Relaxed point defects in Ca2Cd2As2S (R-3m)

Each is one defect in a periodic cell, named by the atoms that it adds and removes. Nearby atoms may have rearranged, and its site needn't be the most stable one. Unless it was free, the lattice is the bulk crystal's, which may come from another functional.

One S vacancy (As18Ca18Cd18S8), relaxed in r2SCAN+rVV10:
62
Lattice="-2.1479 -6.2005 10.3571 -2.1479 1.2401 -20.7141 15.0355 6.2005 -10.3571" pbc="T T T"
Cd 8.605 4.959 -24.947
As 6.441 3.722 -23.994
As 10.74 3.71 -23.954
Ca 4.298 2.474 -22.265
Ca 8.54 2.51 -22.272
S 2.171 1.242 -20.714
Ca 6.437 3.724 -19.164
Ca 10.74 3.78 -19.158
As 8.602 2.474 -17.488
As 4.294 2.484 -17.44
Cd 6.453 1.25 -16.483
Cd 10.738 1.241 -16.492
Cd 2.14 1.251 -16.481
Cd 12.887 4.95 -16.469
Cd -2.157 -1.246 -14.602
Cd 2.144 -1.238 -14.588
Cd 4.3 2.493 -14.588
Cd 8.597 2.477 -14.611
As 0.002 -2.481 -13.627
As 2.149 1.239 -13.627
As 6.448 1.241 -13.631
As 10.743 1.238 -13.633
As 12.896 4.965 -13.597
Ca -2.096 -3.69 -11.913
Ca -0.005 0.003 -11.908
Ca 4.302 0.001 -11.908
Ca 8.594 0.008 -11.908
Ca 10.734 3.714 -11.908
S -2.136 -1.22 -10.357
S 2.148 -1.24 -10.362
S 6.434 -1.219 -10.357
S 4.306 2.459 -10.357
S 8.592 2.48 -10.352
Ca 0.006 -2.474 -8.806
Ca 2.146 1.232 -8.806
Ca 6.438 1.239 -8.806
Ca 10.745 1.237 -8.807
Ca 12.836 4.93 -8.801
As -2.157 -3.725 -7.117
As -0.004 0.002 -7.081
As 4.292 0 -7.083
As 8.59 0.001 -7.087
As 10.738 3.721 -7.087
Cd 6.44 -1.253 -6.126
Cd 2.143 -1.237 -6.103
Cd 8.596 2.478 -6.126
Cd 12.897 2.486 -6.112
Cd -2.148 -3.71 -4.245
Cd 0.001 -0.001 -4.222
Cd 4.287 -0.01 -4.231
Cd 8.599 -0.011 -4.233
As 6.445 -1.244 -3.274
As 2.138 -1.234 -3.226
Ca 0 -2.54 -1.556
Ca 4.303 -2.484 -1.55
S -2.16 -3.74 0
S 8.568 -0.002 0
Ca 2.2 -1.27 1.558
Ca 6.442 -1.234 1.551
As 0 -2.47 3.24
As 4.299 -2.482 3.28
Cd 2.135 -3.719 4.233
